Relaxed surfaces of CsLa2Ti6Bi10 (Fmmm)

Miller indices refer to the conventional cell with roughly a = 5.9 Å, b = 10.2 Å, c = 35.3 Å. A slab's termination, or an adsorbate's site, needn't be the most stable one. Unless it was free, the lattice is the bulk crystal's, which may come from another functional.

A (113) slab (30 Bi, 3 Cs, 6 La and 18 Ti atoms, net moment 3.1 μB), relaxed in r2SCAN+rVV10:
57
Lattice="5.9087 0 0 -1.4967 19.1066 0 0 0 31.7621" pbc="T T F"
Bi 2.949 10.062 8.157
Ti -0.012 10.17 8.529
Bi -0.027 7.433 9.017
La 2.953 12.996 9.559
Bi 1.449 16.106 10.007
Bi 2.929 6.863 10.508
Bi 0.007 12.041 10.641
Ti 1.428 9.407 10.722
Ti 4.407 9.439 10.747
Cs -0.053 4.073 11.198
Bi 4.379 15.536 11.303
Bi 2.878 1.249 11.806
Ti 0.055 17.836 11.883
Ti 2.801 17.868 11.922
Bi 2.889 11.277 12.424
Bi -0.03 7.991 12.857
La 1.474 14.358 12.9
Ti 2.933 8.435 13.076
Bi -0.011 0.738 13.336
Bi 2.913 5.516 13.621
La -0.047 10.949 14.119
Ti 4.384 16.857 14.059
Bi 1.43 17.253 14.333
Bi 4.436 14.006 14.623
Bi 0.002 4.849 15.178
Ti 4.417 7.385 15.348
Ti 1.453 7.421 15.364
Bi 2.95 9.887 15.604
Cs 2.941 2.05 15.881
Bi 1.436 13.319 16.158
Ti -0.031 15.821 16.414
Ti 2.933 15.785 16.398
Bi 4.384 18.356 16.585
Bi -0.05 9.199 17.139
Bi 2.956 5.953 17.429
La 4.433 12.257 17.643
Ti 0.002 6.349 17.703
Bi 1.473 17.69 18.141
Bi -0.015 3.361 18.426
Ti 1.453 14.771 18.687
La 2.912 8.847 18.862
Bi 4.416 15.214 18.905
Bi 1.497 11.929 19.338
Ti 1.585 5.338 19.84
Ti 4.331 5.37 19.879
Bi 3.005 2.851 19.956
Bi 0.007 7.67 20.459
Cs 0.027 0.027 20.564
Ti -0.021 13.766 21.015
Ti 2.958 13.799 21.04
Bi 4.379 11.165 21.121
Bi 1.457 16.343 21.254
Bi 2.937 7.1 21.755
La 1.433 10.21 22.204
Bi 4.413 15.773 22.745
Ti 4.398 13.036 23.234
Bi 1.437 13.144 23.605

A (012) slab (30 Bi, 3 Cs, 6 La and 18 Ti atoms, net moment 7.3 μB), relaxed in r2SCAN+rVV10:
57
Lattice="5.8956 0 0 2.9478 20.2783 0 0 0 29.8541" pbc="T T F"
Bi 5.896 2.973 8.227
Bi 2.948 6.348 8.215
Ti 5.896 5.861 8.481
Bi 5.896 8.693 8.696
La 2.948 3.422 9.7
Bi 5.896 20.077 9.748
Bi 2.948 9.524 10.076
Cs 5.896 12.415 10.356
Ti 1.452 7.014 10.698
Ti 4.443 7.014 10.698
Bi 2.948 15.387 10.692
Ti 4.347 17.895 10.655
Ti 7.444 17.895 10.655
Bi 5.896 4.482 11.049
La 5.896 1.037 11.075
Bi 5.896 15.968 12.151
Bi 2.948 5.474 12.619
Bi 5.896 8.834 12.552
Ti 5.896 19.039 12.737
Bi 2.948 1.66 12.757
Ti 2.948 8.418 12.818
Bi 2.948 11.365 13.006
Bi 2.948 18.714 13.05
Bi 5.896 2.658 14.346
La 5.896 6.148 14.302
Bi 5.896 12.22 14.412
Ti 1.476 0.224 14.853
Ti 4.42 0.224 14.853
Cs 2.948 15.106 14.927
Ti 1.472 9.709 15.001
Ti 4.424 9.709 15.001
Bi 5.896 17.992 15.442
Bi 2.948 7.276 15.508
La 2.948 3.785 15.552
Bi 2.948 11.498 16.804
Bi 2.948 18.846 16.848
Ti 5.896 1.516 17.036
Bi 5.896 8.273 17.097
Ti 5.896 11.172 17.117
Bi 5.896 4.46 17.235
Bi 2.948 1.099 17.302
Bi 5.896 14.244 17.703
Bi 2.948 5.451 18.805
La 2.948 8.897 18.779
Ti 1.496 2.919 19.156
Ti 4.4 2.919 19.156
Ti 4.347 12.317 19.199
Ti 7.444 12.317 19.199
Bi 2.948 14.825 19.162
Cs 5.896 17.797 19.498
Bi 5.896 0.409 19.778
Bi 5.896 10.134 20.106
La 5.896 6.511 20.154
Bi 2.948 1.24 21.158
Ti 2.948 4.073 21.373
Bi 5.896 3.585 21.639
Bi 2.948 6.961 21.627

A (111) slab (30 Bi, 3 Cs, 6 La and 18 Ti atoms, net moment 2.9 μB), relaxed in r2SCAN+rVV10:
57
Lattice="5.9087 0 0 1.4707 17.6875 0 0 0 32.5961" pbc="T T F"
Bi 2.873 3.527 8.261
Bi 2.941 8.116 8.937
Ti 4.293 5.611 9.644
Ti 1.546 5.657 9.624
Bi 5.892 3.178 9.762
La 4.444 11.001 10.182
Bi 5.872 7.923 10.345
Bi 4.442 14.228 10.513
Ti 1.481 13.954 10.795
Cs 2.944 0.701 11.184
Bi 1.501 11.249 11.608
Bi 2.922 4.865 12.013
Ti 5.875 5.35 11.996
La 2.973 8.078 12.319
Bi 1.468 16.005 12.679
Ti 2.92 13.441 13.064
Ti 5.906 13.4 13.07
Bi 5.877 2.74 13.313
Bi 4.385 10.955 13.522
Bi 5.932 7.467 13.976
Bi 4.432 15.702 14.256
Ti 1.466 4.977 14.535
Ti 4.425 5.016 14.538
Bi 2.963 2.478 14.988
La 1.449 10.33 15.138
Bi 2.931 7.236 15.638
Ti 4.434 13.026 15.57
Bi 1.471 13.508 15.63
Cs 0 0 16.298
Bi 5.909 4.179 16.966
Ti 2.946 4.661 17.026
Bi 4.449 10.451 16.958
La 5.93 7.357 17.458
Bi 4.416 15.21 17.608
Ti 2.954 12.672 18.058
Ti 5.913 12.711 18.061
Bi 2.948 1.986 18.341
Bi 1.448 10.221 18.62
Bi 2.995 6.732 19.074
Bi 1.502 14.947 19.283
Ti 4.459 4.247 19.532
Ti 1.473 4.288 19.526
Bi 5.911 1.683 19.917
La 4.407 9.609 20.277
Ti 1.504 12.337 20.6
Bi 4.457 12.823 20.583
Bi 5.878 6.439 20.988
Cs 4.435 16.986 21.412
Ti 5.899 3.733 21.802
Bi 2.938 3.459 22.083
Bi 1.508 9.765 22.251
La 2.935 6.687 22.414
Bi 1.488 14.509 22.834
Ti 5.834 12.03 22.972
Ti 3.086 12.077 22.953
Bi 4.438 9.571 23.659
Bi 4.507 14.161 24.335

A (135) slab (40 Bi, 4 Cs, 8 La and 24 Ti atoms, net moment 9.1 μB), relaxed in r2SCAN+rVV10:
76
Lattice="10.2191 0 0 2.536 18.9966 0 0 0 28.2558" pbc="T T F"
Bi 11.549 10.266 8.22
Bi 8.471 10.26 8.304
Bi 5.013 11.516 9.19
Ti 10.079 12.393 9.437
Bi 8.218 14.481 9.521
Bi 4.359 18.249 9.738
Bi 10.987 18.414 9.728
Ti 2.517 1.927 9.816
Ti 7.677 2.057 9.887
La 7.769 17.777 9.946
Bi 11.925 14.484 9.951
Cs 10.166 6.97 10.106
La 5.039 14.662 10.244
Ti 2.402 11.745 10.518
Ti 7.592 11.889 10.618
Ti 10.229 1.356 10.916
Bi 3.322 9.012 11.039
Bi 6.747 9.036 10.976
Bi 5.092 1.874 11.054
Bi 1.602 3.707 11.738
Bi 10.135 10.786 11.829
Bi 8.623 3.731 11.877
Ti 5.019 11.245 12.101
Ti 2.563 0.859 12.252
Ti 7.643 0.869 12.297
La 2.479 16.796 12.3
Bi 5.886 17.061 12.595
Bi 9.35 17.081 12.684
Cs 5.031 5.724 12.829
Bi 3.265 13.454 12.762
La 10.105 13.816 12.823
Bi 6.718 13.414 12.904
Ti 7.586 10.63 13.327
Ti 2.486 10.702 13.344
Ti 5.075 0.212 13.585
Bi 10.227 0.681 13.741
Bi 1.641 7.886 13.669
Bi 8.471 7.858 13.655
Bi 5.034 9.657 14.515
Bi 3.401 2.452 14.587
Bi 6.79 2.48 14.601
Ti 10.186 10.126 14.671
Ti 5.092 18.632 14.912
Ti 10.211 18.704 14.928
Cs 10.23 4.614 15.427
La 7.691 15.518 15.433
Bi 11.079 15.92 15.352
Bi 4.313 15.88 15.494
Bi 8.447 12.254 15.572
Bi 1.692 12.274 15.661
Ti 2.479 9.479 16.004
Ti 7.618 9.468 15.959
La 5.099 12.539 15.956
Ti 2.559 18.089 16.155
Bi 6.638 6.607 16.379
Bi 7.662 18.549 16.426
Bi 3.44 6.63 16.517
Bi 1.72 1.325 17.217
Bi 10.169 8.463 17.202
Bi 8.514 1.302 17.28
Ti 5.032 8.982 17.34
Ti 10.205 17.446 17.638
Ti 5.176 17.59 17.738
La 2.539 14.672 18.012
Cs 5.094 3.367 18.15
La 10.028 11.557 18.31
Bi 5.872 14.85 18.305
Ti 7.584 8.28 18.368
Ti 2.525 8.411 18.44
Bi 6.81 10.92 18.528
Bi 3.218 11.085 18.518
Bi 9.579 14.853 18.735
Ti 7.717 16.941 18.819
Bi 2.565 17.818 19.066
Bi 3.712 0.071 20.036
Bi 6.79 0.078 19.952

A (131) slab (40 Bi, 4 Cs, 8 La and 24 Ti atoms, net moment 3.6 μB), relaxed in r2SCAN+rVV10 with the first 38 atoms held:
76
Lattice="10.2191 0 0 2.551 17.5642 0 0 0 28.9421" pbc="T T F"
Ti 7.668 4.517 11.917
Ti 2.559 4.556 11.921
La 7.668 9.945 12.375
Bi 4.28 10.295 12.436
Bi 11.056 10.301 12.374
Ti 2.559 12.635 12.602
Bi 7.668 13.168 12.647
Bi 4.253 15.059 12.792
Bi 11.083 15.057 12.822
Cs 7.668 17.316 12.997
Bi 1.702 2.011 13.173
Bi 8.532 2.008 13.203
Bi 5.117 3.899 13.348
Ti 10.227 4.432 13.393
Bi 1.729 6.767 13.621
Bi 8.505 6.772 13.558
La 5.117 7.122 13.62
Ti 10.227 12.511 14.074
Ti 5.117 12.551 14.078
Ti 2.566 4.268 14.861
Ti 7.676 4.308 14.864
La 2.566 9.696 15.319
Bi 5.954 10.052 15.318
Bi 9.397 10.047 15.38
Ti 7.676 12.387 15.546
Bi 2.566 12.919 15.591
Bi 9.37 14.811 15.735
Bi 5.981 14.808 15.766
Cs 2.566 17.067 15.941
Bi 3.43 1.76 16.147
Bi 6.819 1.762 16.117
Bi 10.234 3.651 16.291
Ti 5.125 4.184 16.336
Bi 3.403 6.524 16.502
Bi 6.846 6.518 16.565
La 10.234 6.874 16.563
Ti 5.125 12.262 17.018
Ti 10.234 12.302 17.022
Ti 5.093 13.186 8.587
Bi 5.924 10.612 9.196
Ti 2.449 4.534 9.296
Bi 9.465 10.562 9.362
La 2.649 10.241 9.578
Bi 2.546 13.476 9.743
Bi 9.411 15.125 9.708
Ti 7.677 12.798 9.791
Bi 6.286 15.402 9.764
Cs 0.016 0.023 10.085
Bi 6.783 2.507 10.055
Bi 3.671 2.192 10.16
Bi 3.276 7.008 10.19
Bi 10.158 4.13 10.426
Ti 5.08 4.764 10.599
Bi 6.848 7.006 10.624
La 10.174 7.383 10.755
Ti 10.236 12.757 11.092
Ti 5.139 12.802 11.184
Ti 7.675 4.018 17.756
Ti 2.557 4.104 17.825
La 7.674 9.454 18.139
Bi 11.097 9.675 18.44
Ti 2.585 12.027 18.355
Bi 7.701 12.715 18.513
Bi 4.507 10.044 18.786
Bi 4.292 14.377 18.784
Bi 11.389 14.545 18.89
Cs 7.767 16.837 18.859
Ti 10.197 4.071 19.145
Bi 1.728 1.711 19.193
Bi 5.112 3.426 19.205
Bi 8.813 1.492 19.251
La 4.943 6.709 19.339
Bi 8.429 6.358 19.644
Ti 10.264 12.076 19.585
Bi 1.836 5.97 19.867
Ti 7.653 3.791 20.361

A (133) slab (40 Bi, 4 Cs, 8 La and 24 Ti atoms, net moment 3.5 μB), relaxed in r2SCAN+rVV10 with the first 29 atoms held:
76
Lattice="10.2191 0 0 -2.566 18.0543 0 0 0 28.4035" pbc="T T F"
Bi 0 4.035 12.364
La 2.551 10.158 12.391
Bi 5.939 10.509 12.448
Ti 5.11 4.554 12.496
Bi -0.837 10.494 12.508
Bi 3.388 6.835 13.041
Bi 6.831 6.82 13.102
Ti 7.661 12.776 13.054
La 0 7.171 13.158
Bi 2.551 13.294 13.185
Bi -0.864 15.136 13.636
Bi 5.966 15.129 13.665
Ti 2.559 4.191 13.928
Ti 7.668 4.152 13.918
Cs 2.551 17.329 14.207
Ti 5.11 12.413 14.486
Ti 0 12.452 14.495
Bi 1.702 1.475 14.748
Bi 8.532 1.468 14.778
Bi 5.117 3.31 15.228
La 7.668 9.433 15.255
Bi 0.837 9.784 15.311
Ti 0.008 3.829 15.36
Bi 4.28 9.769 15.372
Bi 8.505 6.11 15.905
Ti 2.559 12.05 15.918
Bi 1.729 6.095 15.966
La 5.117 6.446 16.022
Bi 7.668 12.569 16.049
Ti 7.539 5.298 8.494
Cs 5.196 0.882 8.663
Bi 8.781 2.856 8.941
Bi 1.674 3.209 8.872
Ti -0.057 13.949 9.16
Bi 0.795 11.321 9.35
Bi 5.025 4.747 9.533
Bi 4.346 11.244 9.523
La 7.748 10.883 9.681
Ti -0.05 5.318 9.799
Bi 8.365 7.595 9.769
Bi 1.709 7.562 10.182
Ti 2.548 13.371 10.294
La 5.049 7.895 10.377
Bi 7.63 14.05 10.358
Bi 4.265 15.667 10.481
Bi 1.119 15.931 10.708
Ti 2.508 4.912 11.025
Ti 7.659 4.87 11.106
Cs -2.54 18.023 11.313
Ti 5.109 13.154 11.568
Ti 0.011 13.169 11.676
Bi 3.354 2.207 11.931
Bi 6.825 2.182 11.95
Bi 4.283 14.422 16.506
Bi 0.82 14.416 16.583
Ti 2.557 3.434 16.731
Ti 7.662 3.505 16.818
Cs 7.684 16.651 17.164
Ti 5.155 11.748 17.305
Ti 0.06 11.599 17.352
Bi 3.689 0.69 17.786
Bi 6.813 0.927 17.789
La 2.565 8.73 18.002
Bi -0.004 2.605 18.058
Ti 5.074 3.258 18.112
Bi 5.976 8.909 18.314
Ti 7.707 11.205 18.616
La -0.173 5.814 18.74
Bi -0.595 9.172 18.763
Bi 2.631 11.912 18.861
Bi 3.309 5.426 18.98
Bi 6.935 5.007 19.137
Ti 2.534 2.773 19.264
Bi -0.764 13.459 19.39
Bi 6.333 13.637 19.527
Ti 5.181 11.111 19.822

A (100) slab (40 Bi, 4 Cs, 8 La and 24 Ti atoms, net moment 5.6 μB), relaxed in r2SCAN+rVV10:
76
Lattice="10.2416 0 0 5.1208 17.502 0 0 0 28.1713" pbc="T T F"
Ti 7.653 4.467 8.623
Ti 12.774 13.035 8.623
Bi 8.489 6.983 9.38
Bi 3.368 10.519 9.38
Bi 11.936 6.964 9.506
Bi 6.816 10.538 9.506
Bi 1.753 2.419 9.624
Bi 6.873 15.083 9.624
Bi 8.808 2.146 9.672
Bi 5.088 4.185 9.709
La 5.106 7.47 9.661
La 10.227 10.032 9.661
Bi 10.208 13.317 9.709
Bi 13.929 15.356 9.672
Cs 5.202 0 9.777
Ti 10.223 4.68 9.878
Ti 5.103 12.822 9.878
Ti 2.541 4.755 11.126
Ti 7.662 12.747 11.126
Ti 7.688 4.674 11.227
Ti 12.809 12.828 11.227
La 10.204 7.459 12.512
La 5.083 10.043 12.512
Bi 3.331 2.276 12.601
Ti 5.08 4.686 12.643
Bi 3.421 7.091 12.559
Bi 6.763 7.073 12.581
Bi 8.541 10.411 12.559
Bi 11.884 10.429 12.581
Ti 10.2 12.816 12.643
Bi 8.452 15.226 12.601
Cs 10.23 0 12.682
Bi 6.859 2.295 12.676
Bi 10.237 4.254 12.679
Bi 5.116 13.248 12.679
Bi 11.98 15.208 12.676
Ti 2.549 4.752 14.072
Ti 7.67 4.752 14.099
Ti 7.67 12.75 14.072
Ti 12.79 12.75 14.099
Cs 5.11 0 15.489
Bi 1.738 2.295 15.495
Bi 5.116 4.254 15.492
Ti 10.2 4.686 15.528
Ti 5.08 12.816 15.528
Bi 10.237 13.248 15.492
Bi 6.859 15.208 15.495
Bi 8.452 2.276 15.571
Bi 8.541 7.091 15.612
Bi 11.884 7.073 15.591
Bi 3.421 10.411 15.612
Bi 6.763 10.429 15.591
Bi 13.572 15.226 15.571
La 5.083 7.459 15.659
La 10.204 10.043 15.659
Ti 2.567 4.674 16.944
Ti 7.688 12.828 16.944
Ti 7.662 4.755 17.045
Ti 12.783 12.747 17.045
Ti 5.103 4.68 18.294
Ti 10.223 12.822 18.294
Cs 0.081 0 18.394
Bi 3.688 2.146 18.5
Bi 6.873 2.419 18.547
Bi 10.208 4.185 18.463
La 10.227 7.47 18.511
La 5.106 10.032 18.511
Bi 5.088 13.317 18.463
Bi 11.994 15.083 18.547
Bi 8.808 15.356 18.5
Bi 6.816 6.964 18.665
Bi 11.936 10.538 18.665
Bi 3.368 6.983 18.791
Bi 8.489 10.519 18.791
Ti 2.532 4.467 19.548
Ti 7.653 13.035 19.548

A (131) slab (40 Bi, 4 Cs, 8 La and 24 Ti atoms, net moment 8.5 μB), relaxed in r2SCAN+rVV10:
76
Lattice="10.2191 0 0 2.551 17.5642 0 0 0 27.372" pbc="T T F"
Bi 5.886 10.874 8.258
Ti 2.494 4.564 8.48
Ti 7.531 4.673 8.499
Bi 9.533 10.522 8.618
La 2.729 10.337 8.791
Bi 6.179 15.195 9.02
Bi 9.254 15.202 9.018
Ti 7.732 12.758 9.088
Bi 2.624 13.579 9.209
Cs 10.162 0.017 9.347
Bi 6.615 2.212 9.381
Bi 3.459 2.168 9.484
Bi 3.246 7.023 9.483
Bi 10.132 4.128 9.591
Bi 6.81 7.087 9.63
Ti 5.038 4.72 9.741
La 10.183 7.381 9.959
Ti 5.232 12.715 10.317
Ti 10.243 12.77 10.33
Ti 7.608 4.512 11.146
Ti 2.476 4.557 11.167
La 7.667 9.911 11.47
Bi 4.308 10.301 11.648
Bi 11.081 10.258 11.55
Bi 7.728 13.072 11.941
Ti 2.584 12.557 11.962
Bi 4.323 14.999 12.021
Bi 11.088 15.009 12.066
Cs 7.678 17.34 12.229
Bi 1.661 2.008 12.429
Bi 8.468 2.025 12.45
Bi 5.063 3.988 12.539
Ti 10.166 4.474 12.612
La 5.031 7.199 12.63
Bi 8.436 6.822 12.729
Bi 1.671 6.821 12.82
Ti 10.29 12.448 13.31
Ti 5.167 12.511 13.336
Ti 2.516 4.308 14.036
Ti 7.612 4.37 14.062
Bi 6.012 9.998 14.552
Bi 9.466 9.997 14.643
La 2.652 9.62 14.742
Ti 7.736 12.345 14.76
Bi 2.62 12.831 14.833
Bi 6.022 14.811 14.943
Bi 9.435 14.794 14.922
Cs 2.556 17.044 15.143
Bi 6.814 1.809 15.306
Bi 3.36 1.82 15.351
Bi 10.174 3.747 15.431
Ti 5.1 4.262 15.41
Bi 3.376 6.518 15.724
Bi 6.821 6.561 15.822
La 10.235 6.907 15.902
Ti 5.207 12.262 16.205
Ti 10.294 12.307 16.226
Ti 7.659 4.049 17.042
Ti 2.451 4.104 17.056
La 7.719 9.438 17.413
Ti 2.645 12.098 17.631
Bi 11.092 9.732 17.742
Bi 7.77 12.691 17.781
Bi 4.437 9.796 17.889
Bi 4.224 14.651 17.888
Bi 11.287 14.607 17.991
Cs 7.74 16.802 18.025
Bi 5.059 3.24 18.163
Ti 10.17 4.061 18.284
Bi 1.504 1.624 18.352
Bi 8.648 1.617 18.354
La 4.954 6.482 18.581
Bi 8.369 6.297 18.754
Ti 10.372 12.146 18.873
Ti 5.189 12.255 18.892
Bi 1.797 5.945 19.114

A (137) slab (50 Bi, 5 Cs, 10 La and 30 Ti atoms, net moment 5.9 μB), relaxed in r2SCAN+rVV10 with the first 53 atoms held:
95
Lattice="10.2191 0 0 -2.5811 20.3283 0 0 0 31.9485" pbc="T T F"
Bi 7.638 16.744 12.606
Bi 3.373 9.085 13.192
Bi 6.816 9.053 13.246
Bi 8.517 3.446 13.346
Bi 1.687 3.461 13.319
Ti 2.543 6.298 13.297
Ti 7.653 6.264 13.277
La -0.015 9.374 13.399
La 2.536 12.457 13.505
Ti -0.023 15.533 13.606
Ti 5.087 15.567 13.626
Bi 0.834 18.37 13.584
Bi 4.223 18.385 13.558
Bi -0.852 12.746 13.712
Bi 5.924 12.778 13.658
Bi 5.102 5.087 14.297
Ti -0.008 5.547 14.569
Cs 0 0 14.723
Ti 7.646 14.781 14.878
Bi 2.536 15.242 15.15
Bi 8.49 7.582 15.735
Ti 2.551 4.761 15.821
Ti 7.661 4.796 15.841
Bi 1.714 7.55 15.789
Bi 3.415 1.943 15.889
Bi 6.804 1.959 15.863
La 5.102 7.871 15.942
La 7.653 10.954 16.048
Ti 5.095 14.03 16.15
Bi -0.879 16.883 16.101
Bi 5.951 16.867 16.128
Bi 0.822 11.275 16.201
Ti -0.015 14.064 16.17
Bi 4.265 11.243 16.255
Bi 0 3.584 16.841
Ti 5.11 4.044 17.113
Cs 2.536 18.826 17.267
Ti 2.543 13.279 17.421
Bi 7.653 13.739 17.693
Bi 6.831 6.048 18.333
Bi 3.388 6.08 18.279
Bi 8.532 0.44 18.433
Bi 1.702 0.456 18.406
Ti 2.559 3.293 18.385
Ti 7.668 3.259 18.364
La 0 6.369 18.486
La 2.551 9.451 18.592
Bi 4.238 15.38 18.645
Bi 5.939 9.772 18.745
Ti -0.008 12.527 18.693
Ti 5.102 12.562 18.713
Bi 0.849 15.364 18.671
Bi -0.837 9.74 18.799
Bi 8.741 6.426 8.142
Bi 1.63 6.751 8.192
Ti 7.493 8.877 8.421
Bi 5.018 7.993 9.273
Cs 0.04 3.317 9.74
Ti -0.062 8.53 9.673
Bi 8.362 10.72 10.271
Ti 2.504 7.779 10.73
Bi 1.725 10.565 10.652
Bi 3.401 4.946 10.806
Bi 6.804 4.925 10.791
Ti 7.65 7.73 10.803
La 5.054 10.81 10.944
Bi 4.343 14.283 10.939
Bi 0.803 14.373 10.937
La 7.756 13.874 11.101
Ti 5.066 16.919 11.359
Ti -0.015 16.976 11.364
Bi -0.004 6.611 11.813
Ti 5.085 6.999 12.086
Cs 5.109 1.485 12.307
Ti 2.541 16.203 12.368
Bi 5.091 2.1 19.397
Ti -0.011 2.605 19.544
Cs 7.667 17.312 19.766
Ti 7.658 11.811 19.854
Bi 2.558 12.233 20.146
Ti 7.627 1.951 20.604
La 4.939 4.997 20.912
Bi 8.49 4.555 21.02
Bi 1.854 3.952 21.059
La 7.675 8.056 21.085
Ti 5.103 10.939 21.204
Ti 0.05 11.008 21.246
Bi -0.808 13.835 21.224
Bi 5.898 13.843 21.235
Bi 0.841 8.192 21.294
Bi 4.503 8.219 21.909
Ti 2.594 10.255 22.24
Bi 7.689 11.004 22.636
Bi 4.174 12.294 23.636
Bi 1.085 12.285 23.658
